Relaxed point defects in TlSbGe3Te5 (Cm)

Each is one defect in a periodic cell, named by the atoms that it adds and removes. Nearby atoms may have rearranged, and its site needn't be the most stable one. Unless it was free, the lattice is the bulk crystal's, which may come from another functional.

One Tl vacancy (Ge15Sb5Te25Tl4, charge -1), relaxed in r2SCAN+rVV10:
49
Lattice="-5.7261 0 9.4051 -7.3982 10.6438 -0.0211 -7.3982 -10.6438 -0.0211" pbc="T T T"
Tl -7.51 -6.398 0.122
Tl -7.547 -2.119 0.132
Tl -7.546 2.126 0.13
Tl -7.508 6.405 0.123
Te -2.324 -2.03 1.094
Te -2.332 2.027 1.1
Te -9.812 -4.283 1.177
Te -9.802 -0.002 1.201
Te -9.81 4.279 1.179
Ge -4.063 -4.132 1.699
Ge -11.572 -2.114 1.719
Ge -4.168 0.008 1.683
Ge -11.572 2.138 1.721
Ge -4.071 4.149 1.696
Te -13.663 -0.002 2.96
Te -13.618 -4.258 3.12
Te -13.619 4.245 3.118
Te -6.237 -2.135 3.168
Te -6.238 2.119 3.168
Ge -7.991 -4.253 3.918
Ge -15.376 -2.111 3.859
Ge -15.378 2.128 3.862
Ge -7.987 4.27 3.918
Ge -7.957 0.006 4.053
Te -10.421 -2.14 4.816
Te -10.422 2.119 4.816
Te -10.445 -6.419 4.855
Te -3.036 -0.012 4.868
Te -10.446 6.396 4.856
Ge -12.275 0.004 5.428
Ge -12.234 -8.516 5.589
Ge -12.192 -4.245 5.569
Ge -12.194 4.254 5.568
Ge -12.233 8.522 5.587
Te -7.06 -4.288 6.545
Te -14.447 -2.127 6.496
Te -14.449 2.115 6.495
Te -7.059 4.274 6.545
Te -6.97 -0.007 6.686
Sb -9.018 -2.109 7.497
Sb -16.47 0 7.494
Sb -9.023 2.106 7.5
Sb -9.147 -6.45 7.567
Sb -9.142 6.443 7.563
Te -11.022 -4.238 8.545
Te -11.046 0.003 8.507
Te -11.023 4.242 8.541
Te -18.476 -2.047 8.564
Te -18.482 2.049 8.57

One Ge vacancy (Ge14Sb5Te25Tl5, charge -2), relaxed in r2SCAN+rVV10:
49
Lattice="-5.7261 0 9.4051 -7.3982 10.6438 -0.0211 -7.3982 -10.6438 -0.0211" pbc="T T T"
Tl -7.477 -10.637 0.108
Tl -7.496 -2.073 0.14
Tl -7.497 2.091 0.142
Tl -7.599 -6.459 0.176
Tl -7.595 6.46 0.169
Te -9.828 -4.227 1.096
Te -2.518 -2.046 1.129
Te -2.522 2.036 1.14
Te -9.833 4.23 1.101
Te -9.847 0.002 1.198
Ge -4.126 -4.221 1.807
Ge -4.114 4.24 1.8
Ge -11.478 -2.071 2.088
Ge -11.476 2.095 2.088
Te -13.689 -0.001 3.021
Te -13.642 -4.291 3.091
Te -6.259 -2.096 3.087
Te -6.265 2.1 3.094
Te -13.643 4.286 3.096
Ge -7.966 -4.135 3.902
Ge -15.367 -2.13 3.856
Ge -8.03 0.016 3.902
Ge -15.375 2.152 3.859
Ge -7.962 4.159 3.909
Te -10.447 -2.152 4.704
Te -10.445 2.141 4.708
Te -10.455 -6.41 4.762
Te -3.034 -0.006 4.783
Te -10.463 6.402 4.76
Ge -12.217 -4.296 5.559
Ge -12.215 4.309 5.561
Ge -12.145 -8.506 5.682
Ge -12.103 0.007 5.652
Ge -12.147 8.522 5.681
Te -14.454 -2.117 6.444
Te -14.455 2.111 6.445
Te -7.023 -4.245 6.508
Te -7.074 -0.002 6.525
Te -7.014 4.243 6.512
Sb -16.564 0.001 7.427
Sb -16.434 -4.236 7.517
Sb -16.436 4.24 7.521
Sb -9.013 -2.097 7.726
Sb -9.005 2.099 7.738
Te -11.053 0.01 8.331
Te -11.049 -8.486 8.415
Te -11.047 8.498 8.414
Te -11.051 -4.25 8.542
Te -11.041 4.262 8.541

One Sb vacancy (Ge15Sb4Te25Tl5, charge -3), relaxed in r2SCAN+rVV10:
49
Lattice="-5.7261 0 9.4051 -7.3982 10.6438 -0.0211 -7.3982 -10.6438 -0.0211" pbc="T T T"
Tl -7.431 -6.522 0.061
Tl -7.568 -2.094 0.102
Tl -7.565 2.106 0.105
Tl -7.419 6.548 0.051
Tl -0.1 0.009 0.154
Te -9.785 -4.278 1.176
Te -2.397 -2.119 1.236
Te -2.398 2.117 1.243
Te -9.777 4.281 1.167
Te -9.751 0.001 1.317
Ge -4.169 -4.216 1.744
Ge -11.557 -2.119 1.654
Ge -11.553 2.15 1.654
Ge -4.169 4.238 1.742
Ge -4.045 0.011 2.159
Te -13.676 -4.232 3.102
Te -6.283 -2.136 3.129
Te -13.634 -0.008 3.109
Te -6.284 2.117 3.131
Te -13.668 4.22 3.105
Ge -8.24 0.001 3.848
Ge -8.03 -4.273 3.911
Ge -15.476 -2.095 3.907
Ge -15.466 2.11 3.91
Ge -8.03 4.29 3.911
Te -3.03 -0.004 4.744
Te -10.385 -6.451 4.84
Te -10.378 -2.143 4.836
Te -10.383 2.12 4.84
Te -10.387 6.431 4.842
Ge -12.22 -8.532 5.532
Ge -12.207 8.545 5.53
Ge -12.454 -4.133 5.626
Ge -12.198 0.001 5.631
Ge -12.455 4.13 5.633
Te -7.015 -4.262 6.505
Te -14.374 -2.118 6.488
Te -14.373 2.112 6.496
Te -7.015 4.254 6.503
Te -7.043 -0.004 6.567
Sb -9.077 -6.473 7.489
Sb -9.088 -2.079 7.495
Sb -9.088 2.077 7.499
Sb -9.084 6.479 7.489
Te -18.252 -1.99 8.443
Te -11.034 0.005 8.457
Te -18.267 2.02 8.458
Te -11.027 -4.256 8.556
Te -11.033 4.267 8.554

One Te vacancy (Ge15Sb5Te24Tl5, charge +2), relaxed in r2SCAN+rVV10:
49
Lattice="-5.7261 0 9.4051 -7.3982 10.6438 -0.0211 -7.3982 -10.6438 -0.0211" pbc="T T T"
Tl -7.531 -6.375 0.14
Tl -7.537 6.383 0.141
Tl -0.15 0.003 0.21
Te -9.722 -4.145 1.096
Te -9.864 -0.008 1.076
Te -9.722 4.144 1.109
Te -2.408 -2.117 1.265
Te -2.404 2.121 1.268
Ge -11.474 -6.31 1.723
Ge -4.078 -4.317 1.747
Ge -11.589 -2.167 1.676
Ge -11.583 2.177 1.683
Ge -4.018 0.014 2.155
Te -6.298 -2.17 3.084
Te -6.295 2.165 3.095
Te -13.688 -4.275 3.16
Te -13.688 4.263 3.157
Te -13.635 -0.004 3.285
Ge -8.078 -4.239 3.815
Ge -8.085 4.253 3.819
Ge -15.458 -2.144 3.897
Ge -7.931 0.006 3.891
Ge -15.456 2.154 3.899
Te -3.105 -0.01 4.738
Te -10.491 -2.145 4.781
Te -10.49 2.124 4.778
Te -10.491 6.369 4.843
Te -10.495 -6.389 4.851
Ge -12.254 -8.518 5.544
Ge -12.254 8.518 5.533
Ge -12.219 -4.217 5.589
Ge -12.232 0.003 5.649
Ge -12.214 4.222 5.578
Te -7.2 -4.181 6.541
Te -7.004 -0.009 6.488
Te -14.511 -2.182 6.616
Te -14.513 2.175 6.614
Te -7.214 4.157 6.553
Sb -9.039 -2.158 7.364
Sb -9.055 2.148 7.37
Sb -9.15 -6.421 7.513
Sb -9.146 6.423 7.517
Sb -16.387 0.002 7.643
Te -18.497 -2.107 8.46
Te -18.489 2.115 8.466
Te -11.047 -4.229 8.602
Te -11.046 4.235 8.602
Tl -12.717 -1.631 9.345
Tl -12.742 1.666 9.357

One Te vacancy (Ge15Sb5Te24Tl5, charge -2), relaxed in r2SCAN+rVV10:
49
Lattice="-5.7261 0 9.4051 -7.3982 10.6438 -0.0211 -7.3982 -10.6438 -0.0211" pbc="T T T"
Tl -7.466 -6.314 0.118
Tl -0.125 0.002 0.071
Tl -7.462 6.315 0.12
Te -9.799 -4.179 1.013
Te -9.8 4.18 1.03
Te -9.877 -0.005 1.161
Te -2.413 -2.1 1.302
Te -2.412 2.093 1.304
Ge -4.125 -4.275 1.773
Ge -4.131 4.289 1.751
Ge -11.5 -2.141 2.025
Ge -11.498 2.158 2.017
Ge -4.084 0.013 2.201
Te -6.343 -2.147 3.009
Te -6.339 2.138 3.014
Te -13.708 -4.252 3.126
Te -13.71 4.236 3.127
Te -13.729 -0.008 3.154
Ge -8.089 0.005 3.719
Ge -7.982 -4.215 3.945
Ge -15.507 -2.135 3.896
Ge -15.509 2.141 3.899
Ge -7.975 4.231 3.95
Te -10.488 -2.097 4.631
Te -10.485 2.085 4.624
Te -10.486 -6.315 4.768
Te -3.053 -0.007 4.762
Te -10.486 6.303 4.753
Ge -12.1 0.006 5.498
Ge -12.334 4.276 5.642
Ge -12.098 8.408 5.65
Ge -12.105 -8.397 5.662
Ge -12.326 -4.264 5.656
Te -7.013 -0.002 6.286
Te -7.02 -4.247 6.498
Te -7.016 4.241 6.504
Te -14.567 -2.166 6.563
Te -14.572 2.163 6.565
Sb -9.053 -6.303 7.534
Sb -9.041 6.311 7.531
Sb -16.528 0.003 7.639
Sb -9.086 -1.444 7.71
Sb -9.105 1.41 7.711
Te -11.107 -8.494 8.367
Te -11.109 8.496 8.362
Te -11.055 -4.108 8.545
Te -11.042 4.108 8.547
Tl -12.818 -1.621 9.327
Tl -12.822 1.639 9.329

One Te vacancy (Ge15Sb5Te24Tl5, charge -4), loosely relaxed in r2SCAN+rVV10:
49
Lattice="-5.7261 0 9.4051 -7.3982 10.6438 -0.0211 -7.3982 -10.6438 -0.0211" pbc="T T T"
Tl -7.543 -2.125 0.018
Tl -7.542 2.121 0.014
Tl -7.565 -6.356 0.083
Tl -7.562 6.359 0.087
Te -9.929 -4.202 1.052
Te -2.349 -2.024 1.117
Te -2.352 2.018 1.125
Te -9.922 4.191 1.062
Te -9.853 -0.005 1.191
Ge -11.438 -6.491 1.884
Ge -11.799 -1.836 1.892
Ge -11.803 1.836 1.9
Ge -11.43 6.492 1.884
Ge -4.017 0.004 2.084
Tl -13.847 -0.002 2.803
Te -13.696 -4.244 3.022
Te -13.696 4.229 3.017
Te -6.279 -2.13 3.055
Te -6.28 2.113 3.052
Ge -15.488 -2.1 3.717
Ge -15.487 2.107 3.719
Ge -7.95 -4.29 3.829
Ge -7.947 4.297 3.827
Ge -8.025 0.004 3.929
Te -10.455 -6.439 4.626
Te -10.394 -2.157 4.624
Te -3.041 -0.009 4.635
Te -10.393 2.137 4.625
Te -10.455 6.42 4.623
Ge -12.048 0.002 5.437
Ge -12.158 -4.282 5.529
Ge -12.168 4.286 5.521
Ge -12.213 -8.505 5.562
Ge -12.214 8.51 5.56
Te -7.05 -4.294 6.429
Te -14.516 -2.101 6.363
Te -14.511 2.089 6.361
Te -7.057 4.283 6.431
Te -7.029 -0.004 6.526
Sb -9.062 -2.151 7.43
Sb -9.072 2.148 7.435
Sb -16.454 0 7.52
Sb -16.504 -4.119 7.653
Sb -16.505 4.11 7.656
Te -11.114 -0.003 8.052
Te -11.07 -4.24 8.379
Te -11.071 4.239 8.38
Te -18.525 -1.993 8.483
Te -18.529 2.001 8.485

One Te vacancy (Ge15Sb5Te24Tl5, charge +1, atomic moments summing to 0.5 μB), relaxed in r2SCAN+rVV10:
49
Lattice="-5.7261 0 9.4051 -7.3982 10.6438 -0.0211 -7.3982 -10.6438 -0.0211" pbc="T T T"
Tl -7.493 -6.325 0.136
Tl -7.489 -2.029 0.135
Tl -14.851 0.005 0.139
Tl -7.481 6.297 0.155
Te -9.86 -4.174 1.049
Te -2.455 -2.12 1.104
Te -9.903 0.122 1.123
Te -9.859 4.18 1.064
Te -2.398 2.105 1.227
Ge -11.508 -2.02 1.944
Ge -4.142 4.241 1.923
Ge -11.518 6.351 1.859
Ge -11.57 2.183 2.042
Ge -4.111 0.031 2.09
Te -6.349 2.147 2.911
Te -13.719 -4.287 3.098
Te -6.3 -2.107 3.085
Te -6.368 -6.331 3.179
Te -13.694 0.016 3.275
Ge -8.036 4.252 3.793
Ge -8.043 -4.175 3.893
Ge -15.445 -2.186 3.909
Ge -7.957 0.027 3.878
Ge -15.451 2.202 4.007
Te -10.477 -6.343 4.731
Te -10.496 -2.068 4.651
Te -3.075 0 4.704
Te -10.507 2.123 4.656
Te -10.497 6.35 4.708
Ge -12.178 -8.5 5.572
Ge -12.141 -4.167 5.606
Ge -12.17 0.034 5.598
Ge -12.159 4.22 5.606
Ge -12.171 8.524 5.629
Te -7.17 -4.143 6.546
Te -14.546 -2.167 6.51
Te -6.935 0.03 6.46
Te -7.159 4.183 6.469
Te -14.516 2.193 6.651
Sb -9.142 -6.403 7.605
Sb -8.942 -2.073 7.567
Sb -16.508 0.027 7.608
Sb -8.904 2.149 7.614
Sb -9.116 6.414 7.574
Te -11.135 -8.496 8.314
Te -11.105 8.51 8.402
Te -11.081 -4.157 8.458
Te -11.058 4.136 8.53
Tl -12.382 1.234 9.154

One Te vacancy (Ge15Sb5Te24Tl5, charge -1, atomic moments summing to 0.5 μB), relaxed in r2SCAN+rVV10:
49
Lattice="-5.7261 0 9.4051 -7.3982 10.6438 -0.0211 -7.3982 -10.6438 -0.0211" pbc="T T T"
Tl -14.842 0 0.049
Tl -7.473 -6.342 0.108
Tl -7.474 6.342 0.111
Te -9.78 -4.181 0.996
Te -9.787 4.182 1.01
Te -2.461 -2.064 1.197
Te -9.874 0.009 1.194
Te -2.46 2.058 1.202
Ge -4.121 -4.291 1.728
Ge -4.127 4.302 1.713
Ge -11.467 -2.141 2.043
Ge -11.479 2.171 2.043
Ge -4.143 0.011 2.206
Te -6.347 -2.133 3.046
Te -6.346 2.131 3.04
Te -13.699 -4.269 3.113
Te -13.705 4.261 3.116
Te -13.704 -0.007 3.152
Ge -8.07 0.009 3.792
Ge -7.998 -4.212 3.95
Ge -15.455 -2.148 3.896
Ge -15.455 2.157 3.905
Ge -7.993 4.235 3.948
Te -10.5 -2.102 4.687
Te -10.505 2.09 4.682
Te -10.484 6.318 4.741
Te -10.484 -6.327 4.754
Te -3.059 -0.009 4.766
Ge -12.178 0.005 5.493
Ge -12.312 -4.281 5.636
Ge -12.315 4.293 5.624
Ge -12.114 -8.413 5.662
Ge -12.111 8.421 5.658
Te -6.984 0 6.402
Te -7.045 -4.234 6.504
Te -14.554 -2.171 6.527
Te -14.555 2.17 6.536
Te -7.037 4.229 6.505
Sb -9.05 -6.295 7.501
Sb -9.036 6.303 7.496
Sb -16.517 0.003 7.63
Sb -9.1 -1.543 7.71
Sb -9.11 1.527 7.714
Te -11.079 -8.488 8.374
Te -11.076 8.488 8.374
Te -11.076 -4.125 8.532
Te -11.07 4.124 8.538
Tl -12.87 -1.672 9.383
Tl -12.814 1.624 9.362

One Te vacancy (Ge15Sb5Te24Tl5, charge -3, atomic moments summing to 0.5 μB), relaxed in r2SCAN+rVV10:
49
Lattice="-5.7261 0 9.4051 -7.3982 10.6438 -0.0211 -7.3982 -10.6438 -0.0211" pbc="T T T"
Tl -7.538 -2.163 0.017
Tl -7.538 2.16 0.011
Tl -7.567 -6.373 0.086
Tl -7.562 6.379 0.09
Te -9.931 -4.216 1.047
Te -9.92 4.207 1.047
Te -2.379 -2.019 1.066
Te -9.823 -0.006 1.149
Te -2.387 2.012 1.072
Ge -11.795 -1.863 1.817
Ge -11.799 1.868 1.822
Ge -11.446 -6.481 1.904
Ge -11.437 6.487 1.898
Ge -4.031 0.003 2.085
Tl -13.833 -0.003 2.794
Te -13.688 4.246 3.002
Te -6.291 6.382 3.032
Te -6.288 -2.13 3.058
Te -6.29 2.113 3.054
Ge -15.445 -2.131 3.737
Ge -15.438 2.139 3.735
Ge -7.963 -4.292 3.841
Ge -7.962 4.302 3.84
Ge -8.016 0.003 3.964
Te -10.448 -6.449 4.607
Te -10.45 6.427 4.606
Te -10.402 -2.159 4.662
Te -3.066 -0.01 4.676
Te -10.403 2.136 4.664
Ge -12.246 -8.498 5.518
Ge -12.138 -4.287 5.528
Ge -12.063 0.002 5.539
Ge -12.148 4.29 5.523
Ge -12.241 8.504 5.519
Te -14.479 2.101 6.349
Te -7.061 -4.304 6.433
Te -14.487 -2.116 6.355
Te -7.066 4.288 6.435
Te -7.021 -0.006 6.557
Sb -9.054 -2.172 7.433
Sb -9.06 2.168 7.439
Sb -16.431 -0.001 7.524
Sb -16.507 -4.138 7.654
Sb -16.506 4.131 7.658
Te -11.139 -0.001 8.121
Te -11.076 -4.266 8.36
Te -11.078 4.267 8.357
Te -18.533 -1.988 8.511
Te -18.538 1.998 8.512

One interstitial Tl atom (Ge15Sb5Te25Tl6, charge +1), relaxed in r2SCAN+rVV10:
51
Lattice="-5.7261 0 9.4051 -7.3982 10.6438 -0.0211 -7.3982 -10.6438 -0.0211" pbc="T T T"
Tl -7.701 -6.415 0.128
Tl -7.544 -2.211 0.077
Tl -0.294 0.078 0.147
Tl -7.521 6.549 0.072
Tl -7.562 2.166 0.221
Te -10.007 -4.227 1.039
Te -2.623 -2.122 1.035
Te -9.839 -0.021 1.118
Te -9.843 4.345 1.097
Te -2.634 2.146 1.164
Ge -4.359 0.036 1.894
Ge -11.549 2.17 1.938
Ge -4.337 4.269 1.977
Ge -11.613 -2.122 2.114
Ge -11.619 6.443 2.127
Te -6.311 -6.35 3
Te -6.398 -2.104 2.991
Te -13.701 0.031 2.979
Te -6.382 6.398 2.984
Te -6.446 2.147 3.05
Ge -8.092 -4.245 3.906
Ge -15.466 -2.087 3.879
Ge -8.146 -0.03 3.894
Ge -8.128 4.341 3.889
Ge -14.949 2.163 4.074
Te -3.13 -0.278 4.345
Te -10.512 -6.113 4.418
Te -10.468 -2.139 4.6
Te -10.46 6.457 4.607
Te -10.393 2.159 4.783
Ge -9.737 -8.574 5.414
Ge -12.346 -4.193 5.58
Ge -4.939 -2.142 5.587
Ge -12.144 0.063 5.651
Ge -12.131 4.262 5.678
Tl -5.211 2.147 5.925
Te -14.498 -2.01 6.43
Te -7.115 -4.298 6.462
Te -7.257 -0.125 6.494
Te -7.24 4.433 6.488
Te -14.002 2.178 6.557
Sb -16.568 -4.125 7.639
Sb -9.187 -2.208 7.647
Sb -9.195 2.15 7.598
Sb -16.443 0.089 7.717
Sb -16.454 4.265 7.71
Te -11.173 -4.383 8.242
Te -11.144 8.73 8.221
Te -11.165 0.005 8.327
Te -11.148 4.34 8.343
Te -18.437 2.164 8.795

One interstitial Tl atom (Ge15Sb5Te25Tl6, charge +3), relaxed in r2SCAN+rVV10:
51
Lattice="-5.7261 0 9.4051 -7.3982 10.6438 -0.0211 -7.3982 -10.6438 -0.0211" pbc="T T T"
Tl -7.493 -1.931 0.125
Tl -7.482 10.455 0.117
Tl -7.473 2.226 0.167
Tl -7.471 6.291 0.166
Te -9.504 -8.575 1.3
Te -9.507 -4.206 1.304
Te -9.61 0.183 1.374
Te -9.843 4.26 1.353
Te -9.6 8.335 1.364
Ge -11.175 -6.387 1.614
Ge -11.297 -2.061 1.708
Ge -3.895 -0.069 1.721
Ge -4.271 -4.237 1.815
Ge -11.677 2.12 1.793
Tl -6.366 4.25 2.981
Te -13.36 -3.485 3.08
Te -5.949 1.348 3.096
Te -13.708 4.256 3.129
Te -6.283 -2.299 3.176
Te -13.681 0.154 3.155
Ge -8.2 -4.283 3.929
Ge -15.706 -2.026 3.902
Ge -8.308 -0.101 3.92
Ge -15.595 2.155 3.909
Ge -8.993 4.254 3.935
Te -10.411 -6.387 4.866
Te -10.288 -2.14 4.938
Te -17.685 0.011 4.921
Te -10.295 2.02 4.859
Te -10.293 6.495 4.859
Ge -12.366 -4.086 5.57
Ge -5.203 -2.208 5.642
Ge -12.604 0.067 5.62
Ge -4.971 1.949 5.597
Ge -12.634 4.247 5.619
Te -14.252 -6.385 6.404
Te -14.303 -2.058 6.573
Te -6.903 -0.064 6.593
Te -14.317 2.194 6.61
Te -14.31 6.327 6.609
Sb -9.269 -6.39 7.426
Sb -8.939 2.158 7.393
Sb -8.938 6.347 7.392
Sb -9.105 -2.107 7.503
Sb -16.504 -0.033 7.485
Te -10.983 -4.188 8.613
Te -18.206 -2.209 8.607
Te -10.811 0.092 8.627
Te -18.382 2.082 8.585
Te -10.763 4.265 8.584
Tl -13.248 -6.383 9.379

One interstitial Tl atom (Ge15Sb5Te25Tl6, charge -1), loosely relaxed in r2SCAN+rVV10:
51
Lattice="-5.7261 0 9.4051 -7.3982 10.6438 -0.0211 -7.3982 -10.6438 -0.0211" pbc="T T T"
Tl -7.532 -2.168 0.142
Tl -7.602 -6.284 0.15
Tl -0.315 -0.087 0.161
Tl -7.531 2.177 0.228
Tl -7.593 6.452 0.2
Te -9.887 0.032 1.141
Te -9.868 -4.293 1.22
Te -2.587 2.153 1.228
Te -9.937 4.258 1.169
Te -2.522 -2.077 1.271
Ge -13.589 2.099 1.601
Ge -11.706 -2.072 1.857
Ge -4.229 4.235 2.043
Ge -4.194 0.073 2.083
Ge -11.163 2.129 2.275
Ge -11.546 6.385 2.266
Te -6.356 6.376 3.139
Te -6.34 -2.072 3.17
Te -13.549 -0.276 3.183
Te -6.335 2.165 3.192
Te -13.547 4.52 3.213
Tl -8.359 -8.502 3.941
Ge -15.537 -2.21 3.899
Ge -8.066 -4.176 3.963
Ge -8.115 0.049 3.974
Ge -8.076 4.312 3.974
Te -10.591 -6.333 4.761
Te -3.192 -0.03 4.789
Te -10.446 -2.114 4.87
Te -10.417 2.136 4.95
Te -10.458 6.43 4.857
Ge -12.281 -8.486 5.628
Ge -4.956 -2.062 5.665
Ge -12.257 -4.223 5.766
Ge -12.18 0.005 5.799
Ge -12.195 4.27 5.783
Te -7.095 -4.236 6.548
Te -14.494 -2.146 6.524
Te -7.129 0.049 6.543
Te -7.106 4.266 6.567
Te -14.363 2.135 6.676
Sb -9.144 -2.119 7.583
Sb -16.435 0.036 7.568
Sb -16.456 4.221 7.56
Sb -16.451 -4.264 7.727
Sb -9.21 2.162 7.673
Te -11.034 -8.517 8.292
Te -11.067 -4.274 8.449
Te -11.093 0.024 8.549
Te -11.09 4.313 8.549
Te -18.465 -2.068 8.562

One interstitial Tl atom (Ge15Sb5Te25Tl6, charge -3), loosely relaxed in r2SCAN+rVV10:
51
Lattice="-5.7261 0 9.4051 -7.3982 10.6438 -0.0211 -7.3982 -10.6438 -0.0211" pbc="T T T"
Tl -7.567 -2.165 0.011
Tl -7.577 6.495 0.048
Tl -7.624 -6.426 0.134
Tl -7.613 2.17 0.124
Tl -0.264 0.085 0.159
Te -9.914 -4.216 1.078
Te -2.552 -2.095 1.059
Te -2.552 2.166 1.299
Te -9.771 4.316 1.318
Te -9.743 0.005 1.429
Ge -4.354 0.011 1.846
Ge -4.176 -4.281 1.915
Ge -4.273 4.388 1.934
Ge -11.533 -2.039 1.967
Ge -11.504 2.159 2.064
Te -6.44 -2.088 3.045
Te -13.649 0.017 3.026
Te -13.613 4.374 3.037
Te -6.461 2.156 3.053
Te -6.389 6.399 3.068
Ge -15.321 2.194 3.636
Ge -8.22 -4.258 3.833
Ge -15.619 -2.09 3.777
Ge -8.234 4.351 3.849
Ge -8.198 0.021 3.874
Te -10.559 -6.113 4.433
Te -3.249 -0.311 4.361
Te -10.454 -2.109 4.65
Te -10.44 6.43 4.657
Te -10.364 2.167 4.812
Ge -12.268 -4.202 5.493
Ge -4.991 -2.148 5.542
Ge -12.201 0.066 5.597
Ge -12.172 4.295 5.639
Ge -9.558 -8.768 5.657
Tl -5.11 2.195 5.885
Te -7.203 -4.307 6.425
Te -14.595 -2.015 6.351
Te -14.13 2.204 6.415
Te -7.226 -0.081 6.587
Te -7.254 4.39 6.568
Sb -9.197 -2.178 7.543
Sb -9.2 6.495 7.532
Sb -9.169 2.178 7.604
Sb -16.48 4.143 7.575
Sb -16.391 0.043 7.678
Te -11.086 -4.389 8.444
Te -18.5 -1.93 8.37
Te -11.167 0.024 8.37
Te -11.14 4.344 8.411
Te -18.29 2.126 8.873

One interstitial Tl atom (Ge15Sb5Te25Tl6, charge +2, atomic moments summing to 0.7 μB), relaxed in r2SCAN+rVV10:
51
Lattice="-5.7261 0 9.4051 -7.3982 10.6438 -0.0211 -7.3982 -10.6438 -0.0211" pbc="T T T"
Tl -7.488 -1.921 0.142
Tl -7.464 2.189 0.132
Tl -7.471 6.325 0.134
Tl -7.48 10.446 0.14
Te -9.52 -8.551 1.307
Te -9.52 -4.225 1.306
Te -9.598 0.194 1.407
Te -9.981 4.258 1.362
Te -9.593 8.329 1.397
Ge -11.212 -6.381 1.633
Ge -11.315 -2.088 1.734
Ge -4.299 -4.227 1.822
Ge -3.916 -0.035 1.757
Ge -11.708 2.112 1.804
Tl -6.618 4.254 2.525
Te -13.707 4.256 3.12
Te -13.281 -3.564 3.171
Te -6.323 -2.247 3.2
Te -13.717 0.109 3.18
Te -5.882 1.43 3.195
Ge -8.188 -4.253 3.921
Ge -15.62 -2.054 3.89
Ge -8.222 -0.077 3.916
Ge -15.587 2.125 3.904
Ge -9.033 4.252 3.935
Te -10.423 -6.394 4.89
Te -17.636 -0.007 4.933
Te -10.364 2.045 4.877
Te -10.36 6.467 4.871
Te -10.245 -2.126 4.951
Ge -12.282 -4.137 5.604
Ge -12.601 0.049 5.642
Ge -4.878 2.006 5.629
Ge -12.614 4.248 5.6
Ge -5.206 -2.196 5.666
Te -6.867 4.257 6.363
Te -14.281 -2.066 6.594
Te -6.885 -0.059 6.617
Te -14.331 2.179 6.608
Te -14.33 6.339 6.608
Sb -8.932 2.17 7.378
Sb -8.928 6.333 7.365
Sb -9.262 -6.393 7.455
Sb -9.055 -2.089 7.516
Sb -16.455 -0.053 7.498
Te -10.718 4.269 8.541
Te -10.985 -4.182 8.617
Te -18.21 -2.23 8.611
Te -10.812 0.111 8.636
Te -18.381 2.073 8.591
Tl -13.249 -6.384 9.336

One interstitial Ge atom (Ge16Sb5Te25Tl5, charge +2), relaxed in r2SCAN+rVV10:
51
Lattice="-5.7261 0 9.4051 -7.3982 10.6438 -0.0211 -7.3982 -10.6438 -0.0211" pbc="T T T"
Tl -7.422 -2.229 0.096
Tl -7.41 2.134 0.108
Tl -7.423 6.487 0.094
Tl -7.577 -6.41 0.178
Tl -0.18 0.026 0.205
Te -9.888 -4.224 1.094
Te -2.487 -2.173 1.122
Te -9.709 -0.014 1.163
Te -2.503 2.127 1.173
Te -9.71 4.265 1.161
Ge -4.21 -0.015 1.941
Ge -4.215 4.288 1.938
Ge -11.497 -2.053 2.147
Ge -11.434 2.139 2.062
Ge -11.501 6.328 2.148
Te -13.68 -4.198 2.995
Te -6.276 -2.194 3.018
Te -13.593 0.041 3.03
Te -13.594 4.207 3.025
Te -6.304 2.125 3.099
Ge -8.038 -0.15 3.849
Ge -7.955 -4.332 3.927
Ge -15.349 -2.038 3.91
Ge -8.041 4.427 3.853
Ge -15.206 2.134 3.959
Te -10.406 -6.225 4.422
Te -3.013 -0.167 4.447
Te -10.34 -2.098 4.634
Te -10.348 6.346 4.638
Te -10.359 2.125 4.802
Ge -12.137 -4.232 5.522
Ge -12.143 8.499 5.531
Ge -12.097 0.044 5.633
Ge -5.66 2.131 5.644
Ge -12.108 4.223 5.631
Ge -10.563 -8.513 5.973
Te -6.979 -0.061 6.436
Te -6.989 4.328 6.44
Te -7.02 -4.331 6.492
Te -14.421 -2.06 6.477
Te -14.165 2.128 6.508
Sb -16.505 -4.105 7.728
Sb -9.114 2.129 7.681
Sb -16.291 4.173 7.75
Sb -9.103 -2.282 7.758
Sb -16.293 0.078 7.753
Te -18.412 -1.982 8.234
Te -11.007 -4.392 8.253
Te -11.029 -0.011 8.337
Te -11.029 4.279 8.335
Te -18.367 2.134 8.87

One interstitial Ge atom (Ge16Sb5Te25Tl5, charge +4), loosely relaxed in r2SCAN+rVV10:
51
Lattice="-5.7261 0 9.4051 -7.3982 10.6438 -0.0211 -7.3982 -10.6438 -0.0211" pbc="T T T"
Tl -7.619 -2.207 0.045
Tl -7.618 6.489 0.04
Tl -7.628 -6.449 0.106
Tl -0.223 0.077 0.128
Tl -7.492 2.144 0.188
Te -9.729 -0.013 1.17
Te -9.731 4.284 1.171
Te -9.802 -4.309 1.28
Te -2.405 -2.068 1.301
Te -2.605 2.129 1.269
Ge -4.113 -4.212 1.704
Ge -11.501 -2.142 1.682
Ge -4.362 -0.13 1.708
Ge -11.478 2.151 1.699
Ge -4.36 4.411 1.713
Te -6.339 -2.159 3.078
Te -13.455 -0.09 3.056
Te -6.327 2.126 3.142
Te -13.457 4.343 3.059
Te -6.342 6.409 3.08
Ge -9.591 -8.518 3.772
Ge -15.608 -2.028 3.844
Ge -8.223 -4.337 3.86
Ge -8.119 -0.021 3.868
Ge -8.126 4.296 3.865
Ge -14.597 2.131 3.971
Te -10.389 -2.188 4.842
Te -10.41 2.122 4.792
Te -10.384 6.44 4.845
Te -10.447 -6.289 4.9
Te -10.434 10.543 4.894
Ge -12.602 -4.164 5.535
Ge -5.215 -2.219 5.558
Ge -12.186 -0.08 5.579
Ge -12.187 4.354 5.582
Ge -5.273 2.129 5.663
Te -7.028 -4.271 6.482
Te -14.431 -2.108 6.465
Te -7.028 0.014 6.512
Te -14.288 2.135 6.548
Te -7.035 4.245 6.51
Sb -9.229 2.129 7.392
Sb -9.149 6.459 7.449
Sb -9.155 -2.193 7.45
Sb -16.452 4.232 7.55
Sb -16.447 0.036 7.551
Te -10.977 -4.303 8.541
Te -18.367 -2.057 8.52
Te -11.058 -0.055 8.485
Te -18.351 2.143 8.545
Te -11.053 4.333 8.486
